Relaxed structures from a DFT study of these cases:
- the reaction Hf(NMe2)4 → Hf(NMe2)3* + NMe2* (Hf(NMe2)4 = tetrakis(dimethylamido)hafnium) at a full inhibitor layer of bis(dimethylamino)dimethylsilane (bound by SiMe2(NMe2)2 → SiC4H12N* + C2H6N*; 1.3 per nm²) on bare W(110)
- tetrakis(dimethylamido)hafnium adsorbed on a full inhibitor layer of bis(dimethylamino)dimethylsilane (bound by SiMe2(NMe2)2 → SiC4H12N* + C2H6N*; 1.3 per nm²), less one molecule per cell, on bare W(110)
- the reaction [C4H12NSi]* + Hf(NMe2)4 → NMe2* + [C4H12NSi]Hf(NMe2)3* (Hf(NMe2)4 = tetrakis(dimethylamido)hafnium) at a full inhibitor layer of bis(dimethylamino)dimethylsilane (bound by SiMe2(NMe2)2 → SiC4H12N* + C2H6N*; 1.3 per nm²) on bare W(110)
- the reaction Hf(NMe2)4 → C8H23HfN4* + H* (by C-H scission; Hf(NMe2)4 = tetrakis(dimethylamido)hafnium) at a full inhibitor layer of bis(dimethylamino)dimethylsilane (bound by SiMe2(NMe2)2 → SiC4H12N* + C2H6N*; 1.3 per nm²), less one molecule per cell, on bare W(110)
- the reaction Hf(NMe2)4 → C8H23HfN4* + H* (by C-H scission; Hf(NMe2)4 = tetrakis(dimethylamido)hafnium) at a full inhibitor layer of bis(dimethylamino)dimethylsilane (bound by SiMe2(NMe2)2 → SiC4H12N* + C2H6N*; 1.3 per nm²) on bare W(110)
- tetrakis(dimethylamido)hafnium adsorbed on a full inhibitor layer of bis(dimethylamino)dimethylsilane (bound by SiMe2(NMe2)2 → SiC4H12N* + C2H6N*; 1.3 per nm²) on bare W(110)

They can include metastable forms and reference structures, such as a clean host or a free molecule. Learned potentials proposed many of the starting structures, and made any amorphous part.

A slab (C20H60HfN8Si2W84), relaxed in r2SCAN+rVV10 with the first 42 atoms held:
175
Lattice="12.9382 0 0 -5.9863 11.47 0 0 0 30" pbc="T T F"
W 3.862 0.273 6
W 11.586 0.819 6
W 6.373 1.365 6
W 1.159 1.912 6
W 8.883 2.458 6
W 3.669 3.004 6
W -1.545 3.55 6
W 6.179 4.096 6
W 0.965 4.643 6
W 8.69 5.189 6
W 3.476 5.735 6
W -1.738 6.281 6
W 5.986 6.827 6
W 0.772 7.374 6
W 8.497 7.92 6
W 3.283 8.466 6
W -1.931 9.012 6
W 5.793 9.558 6
W 0.579 10.104 6
W -4.635 10.651 6
W 3.09 11.197 6
W 0 0 8.235
W 7.724 0.546 8.235
W 2.51 1.092 8.235
W 10.235 1.639 8.235
W 5.021 2.185 8.235
W -0.193 2.731 8.235
W 7.531 3.277 8.235
W 2.317 3.823 8.235
W 10.042 4.37 8.235
W 4.828 4.916 8.235
W -0.386 5.462 8.235
W 7.338 6.008 8.235
W 2.124 6.554 8.235
W -3.09 7.101 8.235
W 4.635 7.647 8.235
W -0.579 8.193 8.235
W 7.145 8.739 8.235
W 1.931 9.285 8.235
W -3.283 9.832 8.235
W 4.441 10.378 8.235
W -0.772 10.924 8.235
W 3.87 0.272 10.448
W -1.543 3.551 10.45
W 11.574 0.797 10.473
W 6.38 1.379 10.495
W 1.151 1.932 10.463
W 8.875 2.443 10.479
W 3.668 2.993 10.48
W 6.183 4.099 10.49
W 0.971 4.645 10.476
W 8.689 5.197 10.485
W 3.47 5.717 10.479
W -1.728 6.297 10.474
W 5.989 6.835 10.463
W 0.788 7.383 10.46
W 8.485 7.908 10.479
W 3.299 8.479 10.469
W -1.932 9.004 10.471
W 5.79 9.555 10.472
W 0.574 10.107 10.472
W -4.641 10.651 10.463
W 3.076 11.19 10.49
W 2.502 1.096 12.638
W 10.238 1.633 12.591
W -0.199 2.699 12.598
W 10.1 4.385 12.583
W 4.79 4.92 12.587
W -0.359 5.458 12.586
W 2.107 6.583 12.61
W 4.646 7.633 12.597
W 7.16 8.709 12.626
W -3.309 9.863 12.594
W -0.79 10.936 12.581
W -5.983 11.462 12.611
W 7.728 0.578 12.737
W 5.005 2.202 12.699
W 7.494 3.303 12.7
W 7.422 6.012 12.713
W -3.048 7.092 12.726
W -0.606 8.228 12.716
W 1.906 9.28 12.657
W 2.292 3.838 12.803
W 4.467 10.372 12.787
N 7.631 4.641 14.456
N -1.87 7.757 14.468
H 9.773 4.305 14.689
H 7.651 1.387 14.806
H -3.039 9.555 14.767
Si 3.013 2.019 14.921
H 5.588 4.665 14.949
H -1.077 5.843 14.897
Si 2.546 10.336 14.885
H 5.613 2.397 14.973
H 0.285 2.688 15.115
N 2.176 3.669 15.089
N 4.394 10.407 15.061
C 8.867 4.632 15.245
H 10.586 1.035 15.294
H 4.515 8.3 15.298
C -2.329 8.886 15.29
C 6.553 4.823 15.437
C -1.274 6.795 15.409
C 7.873 0.545 15.506
H 0.25 4.433 15.46
H 3.817 4.926 15.532
H 6.042 9.173 15.521
H 12.056 0.099 15.565
C 4.761 2.154 15.634
C 0.811 3.511 15.619
H -1.491 9.515 15.623
C 10.971 0.106 15.723
H 9.088 5.615 15.672
C 4.964 9.21 15.708
H 2.234 5.662 15.753
H -0.335 7.181 15.819
C 2.807 4.735 15.879
H 6.567 5.836 15.851
H 6.938 0.343 16.029
H 4.974 1.169 16.054
H 8.788 3.892 16.056
H 1.19 0.75 16.163
H 8.586 0.982 16.21
H -1.953 6.582 16.247
H 2.288 8.177 16.177
H -2.879 8.523 16.171
H 2.778 0.007 16.31
C 2.249 0.962 16.301
H 6.639 4.099 16.259
H 0.884 9.233 16.325
C 1.977 9.213 16.309
H 4.789 2.887 16.445
H 7.918 7.48 16.529
H 0.834 3.284 16.694
H 10.767 0.087 16.804
H 4.783 9.236 16.792
H 2.824 4.472 16.947
H -4.821 9.843 17.026
H 2.396 1.437 17.28
H 2.341 9.581 17.277
C 7.872 7.299 17.617
H -1.937 4.624 17.676
H 0.177 5.967 17.678
H 8.246 6.286 17.798
H 6.806 7.312 17.898
H -1.229 9.314 17.907
C -4.816 9.612 18.102
N -4.306 8.28 18.355
H 7.083 9.719 18.456
H -1.429 10.982 18.457
H -4.208 10.368 18.604
C -2.057 4.977 18.714
C -0.087 6.329 18.684
H 0.309 7.342 18.786
C -1.047 9.991 18.754
N -1.516 6.305 18.906
H 0.044 10.069 18.866
H 9.812 4.948 18.952
H -1.563 4.239 19.366
H 0.444 5.684 19.403
Hf -2.74 7.806 19.58
N -1.688 9.491 19.955
H -1.889 11.353 20.932
H 7.48 8.037 21.076
C -1.481 10.345 21.099
N -3.57 7.159 21.318
H -0.412 10.463 21.327
C 8.023 7.411 21.787
H -1.832 6.102 21.852
H 7.456 6.477 21.917
H -1.972 9.922 21.976
C -2.838 6.302 22.23
H 9.597 5.333 22.369
H 8.025 7.924 22.76
H -2.739 6.76 23.225

A slab (C20H60HfN8Si2W84), relaxed in r2SCAN+rVV10 with the first 42 atoms held:
175
Lattice="12.9382 0 0 -5.9863 11.47 0 0 0 30" pbc="T T F"
W 3.862 0.273 6
W 11.586 0.819 6
W 6.373 1.365 6
W 1.159 1.912 6
W 8.883 2.458 6
W 3.669 3.004 6
W -1.545 3.55 6
W 6.179 4.096 6
W 0.965 4.643 6
W 8.69 5.189 6
W 3.476 5.735 6
W -1.738 6.281 6
W 5.986 6.827 6
W 0.772 7.374 6
W 8.497 7.92 6
W 3.283 8.466 6
W -1.931 9.012 6
W 5.793 9.558 6
W 0.579 10.104 6
W -4.635 10.651 6
W 3.09 11.197 6
W 0 0 8.235
W 7.724 0.546 8.235
W 2.51 1.092 8.235
W 10.235 1.639 8.235
W 5.021 2.185 8.235
W -0.193 2.731 8.235
W 7.531 3.277 8.235
W 2.317 3.823 8.235
W 10.042 4.37 8.235
W 4.828 4.916 8.235
W -0.386 5.462 8.235
W 7.338 6.008 8.235
W 2.124 6.554 8.235
W -3.09 7.101 8.235
W 4.635 7.647 8.235
W -0.579 8.193 8.235
W 7.145 8.739 8.235
W 1.931 9.285 8.235
W -3.283 9.832 8.235
W 4.441 10.378 8.235
W -0.772 10.924 8.235
W 3.87 0.27 10.446
W -1.543 3.551 10.45
W 11.575 0.797 10.473
W 6.38 1.378 10.493
W 1.152 1.933 10.462
W 8.876 2.444 10.478
W 3.668 2.993 10.479
W 6.184 4.1 10.49
W 0.972 4.645 10.477
W 8.689 5.198 10.487
W 3.471 5.717 10.48
W -1.727 6.298 10.476
W 5.989 6.835 10.463
W 0.788 7.382 10.461
W 8.484 7.908 10.479
W 3.299 8.478 10.468
W -1.932 9.003 10.472
W 5.789 9.555 10.472
W 0.573 10.105 10.473
W -4.641 10.651 10.463
W 3.076 11.19 10.49
W 2.504 1.095 12.636
W 10.232 1.641 12.592
W -0.199 2.701 12.596
W 10.097 4.386 12.582
W 4.793 4.918 12.59
W -0.358 5.458 12.588
W 2.108 6.58 12.612
W 4.645 7.637 12.597
W 7.156 8.712 12.627
W -3.311 9.862 12.592
W -0.791 10.933 12.578
W -5.983 11.465 12.607
W 7.725 0.58 12.727
W 5.006 2.199 12.687
W 7.495 3.301 12.702
W 7.419 6.014 12.718
W -3.05 7.099 12.726
W -0.601 8.224 12.728
W 1.914 9.278 12.655
W 2.295 3.834 12.808
W 4.461 10.379 12.79
N 7.611 4.639 14.455
N -1.871 7.764 14.475
H 9.775 4.515 14.69
H -2.805 9.702 14.735
H 7.599 1.329 14.859
Si 2.983 1.994 14.937
H 5.566 4.548 14.929
H -1.107 5.838 14.92
Si 2.568 10.321 14.884
H 5.571 2.336 15.038
H 0.252 2.724 15.097
N 2.168 3.655 15.095
N 4.407 10.514 15.057
H 10.409 1.163 15.217
C 8.83 4.614 15.266
C -2.355 8.872 15.311
C 6.513 4.78 15.422
C -1.354 6.776 15.432
H 4.718 8.438 15.373
H 11.96 0.37 15.512
C 7.795 0.468 15.539
H 0.264 4.462 15.478
H 3.824 4.892 15.543
C 0.799 3.523 15.619
H 6.152 9.455 15.568
C 10.88 0.285 15.672
C 4.715 2.1 15.691
H 2.249 5.642 15.778
H 6.463 5.801 15.812
C 5.074 9.398 15.753
H 8.815 3.75 15.946
C 2.813 4.709 15.893
H 8.947 5.534 15.851
H -0.457 7.156 15.939
H -1.528 9.329 15.873
H 6.832 0.208 15.979
H -3.116 8.522 16.023
H 1.1 0.744 16.104
H 4.907 1.104 16.096
H 2.513 8.126 16.123
H -2.107 6.54 16.196
C 2.16 0.923 16.277
H 8.436 0.889 16.32
H 6.633 4.08 16.261
H 0.999 9.013 16.252
C 2.087 9.119 16.27
H -3.324 11.422 16.267
H 4.747 2.817 16.517
H 7.589 7.754 16.496
H 0.813 3.274 16.689
H 10.675 0.289 16.753
H 4.886 9.45 16.834
H 2.834 4.434 16.957
H 2.296 1.362 17.275
H -1.727 4.279 17.316
H 2.383 9.503 17.253
C 7.571 7.415 17.546
H 7.843 6.358 17.554
H -4.934 10.081 17.593
H -0.28 10.152 17.739
H -0.627 5.542 17.885
H 6.528 7.495 17.894
C -1.414 4.854 18.204
H -1.956 10.482 18.204
H 8.956 4.078 18.422
N 8.469 8.169 18.384
H 0.798 8.014 18.631
C -4.896 9.543 18.551
C -1.007 10.072 18.56
N -2.521 5.57 18.793
H -0.969 4.135 18.911
N -1.175 8.707 18.999
H 7.041 9.602 19.006
H -4.208 10.09 19.207
C 9.384 4.661 19.252
Hf -2.792 7.529 19.322
C 0.069 8.108 19.448
H -0.643 10.719 19.373
H 8.557 5.209 19.72
H -0.104 7.096 19.842
H 9.762 3.946 19.998
H 0.539 8.692 20.255
H 7.651 7.169 21.043
N -3.258 7.639 21.312
C 8.37 7.34 21.849
H -1.327 8.167 21.956
C -2.311 7.925 22.368
H 8.379 6.445 22.491
H 7.986 8.171 22.461
H -2.632 8.783 22.978
H -2.186 7.072 23.052

A slab (C12H36N4Si2W84), relaxed in r2SCAN+rVV10 with the first 42 atoms held:
138
Lattice="12.9382 0 0 -5.9863 11.47 0 0 0 25" pbc="T T F"
W 3.862 0.273 6
W 11.586 0.819 6
W 6.373 1.365 6
W 1.159 1.912 6
W 8.883 2.458 6
W 3.669 3.004 6
W -1.545 3.55 6
W 6.179 4.096 6
W 0.965 4.643 6
W 8.69 5.189 6
W 3.476 5.735 6
W -1.738 6.281 6
W 5.986 6.827 6
W 0.772 7.374 6
W 8.497 7.92 6
W 3.283 8.466 6
W -1.931 9.012 6
W 5.793 9.558 6
W 0.579 10.104 6
W -4.635 10.651 6
W 3.09 11.197 6
W 0 0 8.235
W 7.724 0.546 8.235
W 2.51 1.092 8.235
W 10.235 1.639 8.235
W 5.021 2.185 8.235
W -0.193 2.731 8.235
W 7.531 3.277 8.235
W 2.317 3.823 8.235
W 10.042 4.37 8.235
W 4.828 4.916 8.235
W -0.386 5.462 8.235
W 7.338 6.008 8.235
W 2.124 6.554 8.235
W -3.09 7.101 8.235
W 4.635 7.647 8.235
W -0.579 8.193 8.235
W 7.145 8.739 8.235
W 1.931 9.285 8.235
W -3.283 9.832 8.235
W 4.441 10.378 8.235
W -0.772 10.924 8.235
W -1.554 3.554 10.43
W 3.859 0.276 10.46
W 11.58 0.803 10.484
W 6.382 1.376 10.481
W 1.173 1.925 10.481
W 8.878 2.436 10.477
W 3.667 3.003 10.47
W 6.192 4.106 10.48
W 0.964 4.634 10.484
W 8.689 5.198 10.48
W 3.467 5.718 10.482
W -1.725 6.299 10.474
W 5.988 6.837 10.463
W 0.787 7.382 10.46
W 8.481 7.905 10.476
W 3.298 8.478 10.469
W -1.934 9.003 10.476
W 5.789 9.559 10.474
W 0.565 10.11 10.475
W -4.644 10.649 10.465
W 3.078 11.189 10.492
W 2.529 1.113 12.639
W 10.251 1.633 12.6
W 5.018 2.203 12.615
W 10.12 4.359 12.561
W 4.817 4.911 12.584
W -0.346 5.454 12.585
W 2.111 6.593 12.614
W 4.644 7.639 12.6
W 7.149 8.708 12.628
W 1.877 9.281 12.645
W -3.316 9.845 12.578
W -0.788 10.939 12.598
W 6.93 11.457 12.62
W 7.715 0.581 12.749
W -0.164 2.697 12.665
W 7.508 3.305 12.693
W 7.425 6.012 12.724
W -3.056 7.079 12.72
W -0.617 8.23 12.733
W 2.326 3.824 12.836
W 4.447 10.375 12.795
N 7.577 4.64 14.455
N -1.9 7.742 14.48
H -2.881 9.657 14.739
H 7.596 1.447 14.754
H 9.71 4.608 14.764
H 5.501 4.749 14.827
H -1.12 5.822 14.921
Si 2.438 10.352 14.87
H 2.688 0.626 15.012
Si 0.95 2.556 14.957
N 2.283 3.871 15.109
N 4.279 10.401 15.069
H 0.872 5.438 15.231
H 10.467 1.029 15.283
C 8.759 4.62 15.323
H 4.386 8.297 15.313
C -2.433 8.828 15.315
C 7.751 0.581 15.45
C 6.441 4.635 15.377
C -1.382 6.753 15.437
H 3.972 2.637 15.47
H 2.554 5.928 15.457
H 11.919 0.095 15.627
C 1.832 0.994 15.612
H 5.91 9.162 15.571
C 10.833 0.104 15.739
H 1.126 0.161 15.656
C 1.816 5.145 15.679
C 4.829 9.204 15.734
H 6.773 0.402 15.901
C 3.432 3.463 15.932
H 6.378 3.692 15.939
H -1.639 9.295 15.916
H 8.753 3.727 15.964
H 4.102 4.312 16.045
H 8.792 5.516 15.957
H -0.498 7.141 15.959
H -3.218 8.45 15.983
H 6.511 5.474 16.085
H 8.432 0.986 16.203
H -0.761 3.905 16.242
H -2.141 6.497 16.189
H 2.114 8.229 16.203
H 0.727 9.315 16.296
C 1.819 9.273 16.305
C -0.192 2.991 16.416
H 2.229 1.16 16.62
H -0.909 2.185 16.572
H 10.583 0.104 16.811
H 1.693 5.071 16.767
H 4.62 9.231 16.812
H 3.099 3.172 16.936
H 0.386 3.104 17.341
H 2.171 9.656 17.27

A slab (C20H60HfN8Si2W84), relaxed in r2SCAN+rVV10 with the first 42 atoms held:
175
Lattice="12.9382 0 0 -5.9863 11.47 0 0 0 30" pbc="T T F"
W 3.862 0.273 6
W 11.586 0.819 6
W 6.373 1.365 6
W 1.159 1.912 6
W 8.883 2.458 6
W 3.669 3.004 6
W -1.545 3.55 6
W 6.179 4.096 6
W 0.965 4.643 6
W 8.69 5.189 6
W 3.476 5.735 6
W -1.738 6.281 6
W 5.986 6.827 6
W 0.772 7.374 6
W 8.497 7.92 6
W 3.283 8.466 6
W -1.931 9.012 6
W 5.793 9.558 6
W 0.579 10.104 6
W -4.635 10.651 6
W 3.09 11.197 6
W 0 0 8.235
W 7.724 0.546 8.235
W 2.51 1.092 8.235
W 10.235 1.639 8.235
W 5.021 2.185 8.235
W -0.193 2.731 8.235
W 7.531 3.277 8.235
W 2.317 3.823 8.235
W 10.042 4.37 8.235
W 4.828 4.916 8.235
W -0.386 5.462 8.235
W 7.338 6.008 8.235
W 2.124 6.554 8.235
W -3.09 7.101 8.235
W 4.635 7.647 8.235
W -0.579 8.193 8.235
W 7.145 8.739 8.235
W 1.931 9.285 8.235
W -3.283 9.832 8.235
W 4.441 10.378 8.235
W -0.772 10.924 8.235
W 6.367 1.394 10.447
W -1.556 3.546 10.435
W 3.864 0.278 10.453
W 11.583 0.803 10.488
W 1.172 1.917 10.481
W 8.879 2.441 10.471
W 3.662 3.01 10.468
W 6.189 4.113 10.476
W 0.963 4.629 10.476
W 8.687 5.197 10.488
W 3.468 5.721 10.482
W -1.728 6.29 10.464
W 5.992 6.852 10.481
W 0.788 7.383 10.457
W 8.484 7.9 10.475
W 3.287 8.481 10.484
W -1.935 9.006 10.474
W 5.79 9.554 10.491
W 0.573 10.11 10.481
W -4.65 10.634 10.482
W 3.089 11.178 10.488
W 2.528 1.111 12.636
W 10.238 1.636 12.621
W 5.039 2.202 12.599
W 10.118 4.35 12.564
W 4.831 4.915 12.591
W -0.349 5.447 12.575
W 2.12 6.556 12.588
W 4.634 7.633 12.615
W -3.268 9.878 12.559
W -0.789 10.945 12.607
W 0.002 0.012 12.654
W 7.693 0.596 12.652
W -0.15 2.7 12.68
W 7.524 3.285 12.711
W 7.416 5.977 12.73
W -3.017 7.063 12.711
W -0.623 8.212 12.676
W 1.863 9.274 12.719
W 4.386 10.388 12.737
W 2.33 3.824 12.825
W 7.106 8.774 12.784
H -4.106 8.41 13.534
N 7.628 4.581 14.477
N -1.779 7.76 14.485
H 1.333 8.323 14.527
H 6.166 8.786 14.585
H 9.768 4.628 14.743
Si 2.244 10.879 14.83
H 5.578 4.739 14.903
H -1.043 5.819 14.904
C 7.042 9.533 14.85
H -2.925 9.55 14.86
Si 0.933 2.681 14.983
H 6.533 10.483 15.035
H 2.568 0.677 15.064
H 10.171 1.405 15.063
N 2.318 3.947 15.101
H 0.983 5.58 15.18
N 4.038 10.753 15.188
C 8.831 4.476 15.309
C -2.124 8.937 15.304
C 1.569 9.131 15.287
C 6.503 4.442 15.404
H 2.694 5.998 15.379
C -1.286 6.752 15.429
H 8.873 7.445 15.403
H 3.956 2.654 15.494
H -1.267 9.604 15.455
C 1.918 5.258 15.63
C 10.527 0.569 15.687
H 11.618 0.594 15.68
C 1.774 1.123 15.692
H 7.18 7.087 15.712
H 1.016 0.349 15.82
H 6.383 3.411 15.759
H 8.889 3.492 15.79
H 4.248 8.735 15.802
H 0.605 9.325 15.757
C 3.447 3.51 15.936
H 4.15 4.335 16.035
H -0.397 7.106 15.967
H 2.212 8.611 15.996
N 7.673 9.109 16.032
H 8.842 5.246 16.091
C 8.029 7.699 16.05
H 6.41 0.352 16.195
H -0.861 4.032 16.153
H -2.055 6.502 16.176
C 4.344 9.74 16.215
C 7.498 0.388 16.293
H 7.791 1.438 16.267
H 6.632 5.099 16.278
H -2.495 8.628 16.288
C -0.197 3.211 16.424
H 5.366 9.858 16.577
H 10.174 0.763 16.71
H 2.222 1.316 16.671
H -0.82 2.368 16.727
H 1.801 5.229 16.722
H 3.099 3.256 16.946
H 8.292 7.373 17.071
H 3.678 9.842 17.083
H 0.39 3.514 17.299
H 1.791 11.429 17.264
H 5.666 7.226 17.38
H -2.494 10.872 17.679
H -1.307 9.613 18.012
Hf 7.799 9.586 18.057
C -2.178 10.139 18.432
C 5.611 7.301 18.467
H 11.472 1.182 18.697
H 4.571 7.544 18.732
N -5.732 11.418 18.737
H 0.901 1.964 18.778
N -3.255 9.226 18.755
H 5.162 10.914 18.826
H 5.827 6.306 18.886
H 2.187 0.763 18.956
N 6.527 8.302 18.962
C 11.829 0.24 19.138
H -2.029 7.541 19.111
C 1.15 0.986 19.211
H -1.83 10.695 19.316
C -2.808 8.144 19.604
H -3.64 7.479 19.849
H 11.747 0.345 20.232
H 1.094 1.089 20.306
C 6.439 8.464 20.402
H -2.381 8.513 20.549
H 5.429 8.763 20.718
H 7.134 9.239 20.749
H 6.694 7.535 20.931

A slab (C20H60HfN8Si2W84), relaxed in r2SCAN+rVV10 with the first 42 atoms held:
175
Lattice="12.9382 0 0 -5.9863 11.47 0 0 0 30" pbc="T T F"
W 3.862 0.273 6
W 11.586 0.819 6
W 6.373 1.365 6
W 1.159 1.912 6
W 8.883 2.458 6
W 3.669 3.004 6
W -1.545 3.55 6
W 6.179 4.096 6
W 0.965 4.643 6
W 8.69 5.189 6
W 3.476 5.735 6
W -1.738 6.281 6
W 5.986 6.827 6
W 0.772 7.374 6
W 8.497 7.92 6
W 3.283 8.466 6
W -1.931 9.012 6
W 5.793 9.558 6
W 0.579 10.104 6
W -4.635 10.651 6
W 3.09 11.197 6
W 0 0 8.235
W 7.724 0.546 8.235
W 2.51 1.092 8.235
W 10.235 1.639 8.235
W 5.021 2.185 8.235
W -0.193 2.731 8.235
W 7.531 3.277 8.235
W 2.317 3.823 8.235
W 10.042 4.37 8.235
W 4.828 4.916 8.235
W -0.386 5.462 8.235
W 7.338 6.008 8.235
W 2.124 6.554 8.235
W -3.09 7.101 8.235
W 4.635 7.647 8.235
W -0.579 8.193 8.235
W 7.145 8.739 8.235
W 1.931 9.285 8.235
W -3.283 9.832 8.235
W 4.441 10.378 8.235
W -0.772 10.924 8.235
W -1.539 3.547 10.446
W 3.851 0.263 10.488
W 11.575 0.801 10.474
W 6.379 1.365 10.483
W 1.166 1.922 10.472
W 8.882 2.441 10.464
W 3.661 2.978 10.478
W 6.19 4.101 10.467
W 0.982 4.652 10.476
W 8.694 5.206 10.502
W 3.472 5.732 10.468
W -1.744 6.284 10.454
W 5.992 6.836 10.458
W 0.779 7.391 10.462
W 8.496 7.915 10.497
W 3.286 8.47 10.481
W -1.943 8.987 10.469
W 5.794 9.556 10.467
W 0.571 10.122 10.471
W -4.639 10.669 10.478
W 3.078 11.187 10.487
W 0.016 0.006 12.596
W 10.258 1.637 12.58
W 5.023 2.205 12.604
W -0.186 2.735 12.603
W 10.095 4.367 12.586
W 4.831 4.923 12.552
W -0.421 5.476 12.555
W 4.641 7.621 12.604
W -0.582 8.183 12.587
W 7.133 8.726 12.607
W -0.756 10.91 12.614
W 7.736 0.575 12.733
W 7.516 3.28 12.671
W 2.258 3.87 12.698
W 7.367 5.978 12.73
W 2.131 6.583 12.723
W 1.939 9.263 12.675
W -3.32 9.864 12.693
W 2.522 1.121 12.802
W 4.467 10.373 12.774
W -3.097 7.139 12.906
N 7.62 4.469 14.494
N 2.033 5.312 14.539
H 7.657 1.47 14.738
H 9.773 4.614 14.713
H -0.129 5.172 14.716
H 4.994 1.556 14.935
N -3.245 7.201 14.913
Si 2.579 10.413 14.859
N 2.902 1.222 15.036
H 5.581 4.315 14.975
Si -2.923 10.827 15.021
H 4.049 5.667 15.054
N 4.421 10.47 15.061
H -0.361 10.757 15.108
H 10.656 1.097 15.235
H 3.992 2.994 15.246
C 8.856 4.324 15.267
C 0.81 5.278 15.294
H -1.194 7.227 15.321
H 4.532 8.372 15.319
H 8.024 8.408 15.342
H 7.674 6.689 15.351
C 7.931 0.655 15.459
C 4.102 1.933 15.469
H 1.616 2.79 15.467
C 6.547 4.304 15.48
C 3.079 5.47 15.532
H 6.056 9.239 15.538
H 12.092 0.135 15.564
H 0.867 1.21 15.572
H 8.974 3.295 15.621
C 8.433 7.429 15.616
C 11.006 0.171 15.7
C 4.98 9.282 15.727
C 1.777 1.759 15.799
C -2.138 7.014 15.828
C -1.208 10.526 15.768
H 0.724 4.342 15.912
H 0.68 6.198 15.92
H 6.639 3.342 16.01
H -1.149 9.452 15.951
H 7.035 0.487 16.059
H 8.696 1.11 16.091
H 8.861 4.994 16.138
H 3.201 4.549 16.152
H 6.576 5.11 16.23
H -2.08 5.982 16.223
H 2.898 6.359 16.185
H 2.442 8.358 16.323
H 0.958 9.309 16.358
C 2.045 9.371 16.359
H 4.29 1.797 16.545
H -5.02 10.429 16.484
C -3.935 10.416 16.593
H -0.44 2.847 16.684
H 8.57 7.402 16.705
H -2.228 7.687 16.693
H -1.048 11.049 16.72
H 10.782 0.189 16.779
H 4.8 9.321 16.812
H 1.97 1.733 16.882
H -3.648 9.429 16.953
H 2.367 9.849 17.294
H -3.655 11.13 17.377
H 11.034 3.357 17.521
C -0.858 3.054 17.67
Hf 1.578 5.018 17.817
H 5.048 3.708 17.995
H 4.451 5.372 18.002
H -0.396 7.037 18.072
H -0.862 2.112 18.236
N -0.119 4.088 18.379
H 0.512 8.517 18.396
C 4.409 4.417 18.54
N 3.044 3.93 18.651
C 0.317 7.504 18.762
H 3.586 1.903 18.902
N 1.544 6.726 18.855
H 1.949 2.326 19.439
C 2.978 2.682 19.385
H 2.804 8.327 19.383
H 4.856 4.585 19.529
H -1.801 4.77 19.47
C -0.781 4.4 19.638
C 2.508 7.334 19.744
H -0.177 7.576 19.741
H 3.404 6.716 19.823
H -0.226 5.154 20.197
H -0.855 3.502 20.266
H 3.356 2.805 20.409
H 2.092 7.458 20.754
